Relaxed structures: P63/mmc C(0001) on Pm-3m RbCaF3(100)

15 cells of C(0001) on 4 of RbCaF3(100), with [25-70] along [010]; the film is strained by +2.2% and −1.7% in the plane and +0.3% along its normal. The learned potential PET-MAD placed the film on the substrate, for up to three pairs of terminations. DFT then relaxed up to 6 Å on each side of the interface, with the rest of the substrate held and the rest of the film rigid, and the same atoms of each slab alone.

The interface (C120Ca20F60Rb20), relaxed in r2SCAN+rVV10:
220
Lattice="8.8753 0 0 0 8.8753 0 0 0 48" pbc="T T F"
F 2.217 2.223 7.25
F 6.655 2.223 7.25
F 2.217 6.66 7.25
F 6.655 6.66 7.25
Rb 4.436 4.436 7.47
Rb 8.874 4.436 7.47
Rb 4.436 8.874 7.47
Rb 8.874 8.874 7.47
F 2.213 0 9.49
F 6.651 0 9.49
Ca 2.214 2.217 9.453
F 4.434 2.214 9.486
Ca 6.651 2.217 9.453
F 8.871 2.214 9.486
F 2.213 4.437 9.49
F 6.651 4.437 9.49
Ca 2.214 6.655 9.453
F 4.434 6.652 9.486
Ca 6.651 6.655 9.453
F 8.871 6.652 9.486
F 2.22 2.222 11.685
F 6.657 2.222 11.685
Rb 4.432 4.434 11.716
Rb 8.869 4.434 11.716
F 2.22 6.659 11.685
F 6.657 6.659 11.685
Rb 4.432 8.871 11.716
Rb 8.869 8.871 11.716
F 2.219 0 13.901
F 6.657 0 13.901
F 0 2.219 13.901
Ca 2.219 2.219 13.901
F 4.438 2.219 13.901
Ca 6.657 2.219 13.901
F 2.219 4.438 13.901
F 6.657 4.438 13.901
F 0 6.657 13.901
Ca 2.219 6.657 13.901
F 4.438 6.657 13.901
Ca 6.657 6.657 13.901
Rb 0 0 16.12
Rb 4.438 0 16.12
F 2.219 2.219 16.12
F 6.657 2.219 16.12
Rb 0 4.438 16.12
Rb 4.438 4.438 16.12
F 2.219 6.657 16.12
F 6.657 6.657 16.12
F 2.219 0 18.338
F 6.657 0 18.338
F 0 2.219 18.338
Ca 2.219 2.219 18.338
F 4.438 2.219 18.338
Ca 6.657 2.219 18.338
F 2.219 4.438 18.338
F 6.657 4.438 18.338
F 0 6.657 18.338
Ca 2.219 6.657 18.338
F 4.438 6.657 18.338
Ca 6.657 6.657 18.338
Rb 0 0 20.557
Rb 4.438 0 20.557
F 2.219 2.219 20.557
F 6.657 2.219 20.557
Rb 0 4.438 20.557
Rb 4.438 4.438 20.557
F 2.219 6.657 20.557
F 6.657 6.657 20.557
F 2.219 0 22.776
F 6.657 0 22.776
F 0 2.219 22.776
Ca 2.219 2.219 22.776
F 4.438 2.219 22.776
Ca 6.657 2.219 22.776
F 2.219 4.438 22.776
F 6.657 4.438 22.776
F 0 6.657 22.776
Ca 2.219 6.657 22.776
F 4.438 6.657 22.776
Ca 6.657 6.657 22.776
Rb 0.002 0.002 25.029
Rb 4.436 0.002 25.03
F 2.227 2.222 25.002
F 6.651 2.219 24.998
Rb 0.001 4.435 25.03
Rb 4.437 4.435 25.028
F 2.224 6.657 24.996
F 6.65 6.651 24.997
F 2.225 0.003 27.144
F 0.002 2.222 27.137
F -0.001 6.659 27.137
F 6.663 8.871 27.142
Ca 2.221 2.221 27.167
F 4.44 2.213 27.159
Ca 6.658 2.215 27.16
F 2.212 4.441 27.15
F 6.652 4.433 27.152
Ca 2.218 6.659 27.157
F 4.436 6.653 27.156
Ca 6.655 6.652 27.156
C 7.951 0.395 30.243
C 4.213 0.584 30.227
C 5.584 0.988 30.235
C 1.846 1.179 30.236
C 3.22 1.581 30.232
C 8.352 1.766 30.241
C 0.848 2.171 30.242
C 5.985 2.363 30.23
C 7.36 2.763 30.236
C 3.62 2.956 30.235
C 4.992 3.36 30.232
C 1.252 3.542 30.237
C 2.623 3.948 30.243
C 7.764 4.136 30.233
C 0.259 4.539 30.231
C 5.394 4.73 30.24
C 6.768 5.128 30.242
C 3.031 5.317 30.242
C 4.399 5.723 30.244
C 0.66 5.911 30.236
C 2.034 6.312 30.236
C 7.17 6.502 30.242
C 8.543 6.907 30.244
C 4.801 7.094 30.244
C 6.172 7.499 30.248
C 2.436 7.688 30.233
C 3.809 8.09 30.234
C 0.07 8.277 30.24
C 1.439 8.682 30.24
C 6.579 8.87 30.246
C 2.864 0.132 33.576
C 7.998 0.32 33.577
C 0.495 0.722 33.578
C 5.633 0.914 33.577
C 7.005 1.315 33.576
C 3.264 1.506 33.576
C 4.638 1.905 33.576
C 0.897 2.095 33.577
C 2.27 2.498 33.575
C 7.408 2.688 33.574
C 8.78 3.091 33.577
C 5.04 3.278 33.576
C 6.413 3.68 33.578
C 2.674 3.87 33.576
C 4.047 4.271 33.577
C 0.307 4.464 33.577
C 1.681 4.867 33.577
C 6.815 5.053 33.577
C 8.188 5.458 33.577
C 4.449 5.644 33.578
C 5.822 6.047 33.576
C 2.083 6.24 33.576
C 3.457 6.642 33.576
C 8.591 6.831 33.576
C 1.09 7.233 33.577
C 6.225 7.42 33.577
C 7.597 7.823 33.575
C 3.858 8.015 33.577
C 5.232 8.416 33.577
C 1.491 8.607 33.577
C 6.542 0.015 36.893
C 7.918 0.414 36.894
C 4.175 0.607 36.893
C 5.551 1.006 36.894
C 1.808 1.199 36.893
C 3.184 1.598 36.894
C 8.317 1.79 36.893
C 0.817 2.189 36.894
C 5.95 2.382 36.893
C 7.326 2.781 36.894
C 3.583 2.974 36.893
C 4.959 3.373 36.894
C 1.217 3.565 36.893
C 2.592 3.965 36.894
C 7.725 4.157 36.893
C 0.226 4.556 36.894
C 5.358 4.749 36.893
C 6.734 5.148 36.894
C 2.992 5.34 36.893
C 4.367 5.74 36.894
C 0.625 5.932 36.893
C 2.001 6.331 36.894
C 7.133 6.524 36.893
C 8.509 6.923 36.894
C 4.767 7.115 36.893
C 6.143 7.515 36.894
C 2.4 7.707 36.893
C 3.776 8.106 36.894
C 0.033 8.299 36.893
C 1.409 8.698 36.894
C 2.706 0.257 40.416
C 7.839 0.449 40.416
C 0.339 0.848 40.416
C 5.472 1.041 40.416
C 6.848 1.44 40.416
C 3.105 1.632 40.416
C 4.481 2.032 40.416
C 0.739 2.224 40.416
C 2.114 2.623 40.416
C 7.247 2.816 40.416
C 8.623 3.215 40.416
C 4.88 3.408 40.416
C 6.256 3.807 40.416
C 2.514 3.999 40.416
C 3.889 4.399 40.416
C 0.147 4.591 40.416
C 1.523 4.99 40.416
C 6.655 5.183 40.416
C 8.031 5.582 40.416
C 4.289 5.774 40.416
C 5.665 6.173 40.416
C 1.922 6.366 40.416
C 3.298 6.765 40.416
C 8.43 6.958 40.416
C 0.931 7.357 40.416
C 6.064 7.549 40.416
C 7.439 7.949 40.416
C 3.697 8.141 40.416
C 5.073 8.54 40.416
C 1.33 8.733 40.416

The interface (C120Ca20F60Rb20), relaxed in r2SCAN+rVV10:
220
Lattice="8.8753 0 0 0 8.8753 0 0 0 48" pbc="T T F"
F 2.211 0 7.219
F 6.649 0 7.219
Ca 2.216 2.218 7.229
F 4.434 2.216 7.224
Ca 6.653 2.218 7.229
F 8.872 2.216 7.224
F 2.211 4.437 7.219
F 6.649 4.437 7.219
Ca 2.216 6.655 7.229
F 4.434 6.654 7.224
Ca 6.653 6.655 7.229
F 8.872 6.654 7.224
Rb 4.434 0 9.366
Rb 8.872 0 9.366
F 2.22 2.219 9.387
F 6.658 2.219 9.387
Rb 4.434 4.438 9.366
Rb 8.872 4.438 9.366
F 2.22 6.656 9.387
F 6.658 6.656 9.387
F 2.219 0 11.609
F 6.657 0 11.609
F 0 2.219 11.609
Ca 2.219 2.219 11.609
F 4.438 2.219 11.609
Ca 6.657 2.219 11.609
F 2.219 4.438 11.609
F 6.657 4.438 11.609
F 0 6.657 11.609
Ca 2.219 6.657 11.609
F 4.438 6.657 11.609
Ca 6.657 6.657 11.609
Rb 0 0 13.828
Rb 4.438 0 13.828
F 2.219 2.219 13.828
F 6.657 2.219 13.828
Rb 0 4.438 13.828
Rb 4.438 4.438 13.828
F 2.219 6.657 13.828
F 6.657 6.657 13.828
F 2.219 0 16.047
F 6.657 0 16.047
F 0 2.219 16.047
Ca 2.219 2.219 16.047
F 4.438 2.219 16.047
Ca 6.657 2.219 16.047
F 2.219 4.438 16.047
F 6.657 4.438 16.047
F 0 6.657 16.047
Ca 2.219 6.657 16.047
F 4.438 6.657 16.047
Ca 6.657 6.657 16.047
Rb 0 0 18.266
Rb 4.438 0 18.266
F 2.219 2.219 18.266
F 6.657 2.219 18.266
Rb 0 4.438 18.266
Rb 4.438 4.438 18.266
F 2.219 6.657 18.266
F 6.657 6.657 18.266
F 2.219 0 20.485
F 6.657 0 20.485
F 0 2.219 20.485
Ca 2.219 2.219 20.485
F 4.438 2.219 20.485
Ca 6.657 2.219 20.485
F 2.219 4.438 20.485
F 6.657 4.438 20.485
F 0 6.657 20.485
Ca 2.219 6.657 20.485
F 4.438 6.657 20.485
Ca 6.657 6.657 20.485
Rb 8.863 0.001 22.672
F 6.702 2.189 22.707
F 2.175 2.263 22.707
Rb 4.426 4.436 22.669
Rb 8.872 4.426 22.669
F 2.276 6.628 22.708
F 6.611 6.705 22.707
Rb 4.435 8.866 22.669
F 2.03 0.008 24.844
F 4.436 2.042 24.824
F 6.469 4.449 24.838
F 0.004 6.476 24.816
Ca 2.216 2.227 24.946
Ca 6.656 2.229 24.946
Ca 2.222 6.666 24.946
Ca 6.661 6.668 24.946
F 6.854 0.011 24.969
F 8.873 2.427 24.974
F 2.416 4.446 24.967
F 4.441 6.861 24.993
Rb 4.402 0.095 26.946
Rb 4.504 4.422 26.943
Rb 8.858 4.515 26.941
Rb 0.052 8.829 26.967
F 2.308 2.111 27.144
F 6.505 2.312 27.144
F 6.784 6.558 27.144
F 2.078 6.739 27.145
C 1.233 0.175 30.257
C 2.603 0.582 30.258
C 7.739 0.766 30.258
C 0.237 1.169 30.26
C 5.373 1.359 30.261
C 6.745 1.76 30.261
C 3.01 1.951 30.258
C 4.381 2.356 30.259
C 0.641 2.541 30.26
C 2.013 2.943 30.257
C 7.149 3.13 30.259
C 8.521 3.535 30.264
C 4.785 3.727 30.264
C 6.158 4.128 30.263
C 2.415 4.315 30.26
C 3.788 4.72 30.267
C 0.05 4.908 30.274
C 1.423 5.313 30.264
C 6.559 5.5 30.257
C 7.931 5.902 30.261
C 4.189 6.094 30.259
C 5.563 6.494 30.255
C 1.825 6.685 30.259
C 3.195 7.09 30.261
C 8.332 7.273 30.256
C 0.829 7.678 30.262
C 5.966 7.866 30.256
C 7.338 8.269 30.251
C 3.596 8.462 30.27
C 4.971 8.861 30.271
C 6.447 0.356 33.6
C 2.707 0.545 33.598
C 4.08 0.95 33.6
C 0.341 1.14 33.6
C 1.715 1.541 33.6
C 6.848 1.729 33.599
C 8.22 2.131 33.598
C 4.483 2.322 33.601
C 5.857 2.725 33.603
C 2.115 2.915 33.598
C 3.489 3.315 33.601
C 8.624 3.502 33.599
C 1.121 3.908 33.601
C 6.258 4.098 33.597
C 7.633 4.498 33.599
C 3.89 4.688 33.603
C 5.263 5.09 33.595
C 1.525 5.28 33.599
C 2.898 5.683 33.603
C 8.032 5.872 33.602
C 0.531 6.273 33.599
C 5.666 6.462 33.599
C 7.038 6.866 33.601
C 3.3 7.057 33.598
C 4.674 7.457 33.596
C 0.931 7.646 33.602
C 2.304 8.049 33.6
C 7.441 8.239 33.6
C 8.815 8.642 33.598
C 5.073 8.831 33.605
C 4.971 0.031 36.908
C 1.228 0.223 36.908
C 2.604 0.622 36.908
C 7.737 0.815 36.908
C 0.237 1.214 36.908
C 5.37 1.407 36.908
C 6.746 1.806 36.908
C 3.003 1.998 36.908
C 4.379 2.398 36.908
C 0.637 2.59 36.908
C 2.013 2.989 36.908
C 7.145 3.182 36.908
C 8.521 3.581 36.908
C 4.779 3.773 36.908
C 6.154 4.173 36.908
C 2.412 4.365 36.908
C 3.788 4.764 36.908
C 0.045 4.957 36.908
C 1.421 5.356 36.908
C 6.553 5.548 36.908
C 7.929 5.948 36.908
C 4.187 6.14 36.908
C 5.563 6.539 36.908
C 1.82 6.732 36.908
C 3.196 7.131 36.908
C 8.329 7.324 36.908
C 0.829 7.723 36.908
C 5.962 7.915 36.908
C 7.338 8.314 36.908
C 3.595 8.507 36.908
C 4.892 0.065 40.431
C 6.268 0.465 40.431
C 2.525 0.657 40.431
C 3.901 1.056 40.431
C 0.159 1.249 40.431
C 1.534 1.648 40.431
C 6.667 1.841 40.431
C 8.043 2.24 40.431
C 4.3 2.432 40.431
C 5.676 2.832 40.431
C 1.934 3.024 40.431
C 3.309 3.423 40.431
C 8.442 3.616 40.431
C 0.943 4.015 40.431
C 6.075 4.207 40.431
C 7.451 4.607 40.431
C 3.709 4.799 40.431
C 5.085 5.198 40.431
C 1.342 5.391 40.431
C 2.718 5.79 40.431
C 7.851 5.982 40.431
C 0.351 6.382 40.431
C 5.484 6.574 40.431
C 6.86 6.973 40.431
C 3.117 7.166 40.431
C 4.493 7.565 40.431
C 0.75 7.757 40.431
C 2.126 8.157 40.431
C 7.259 8.349 40.431
C 8.635 8.748 40.431
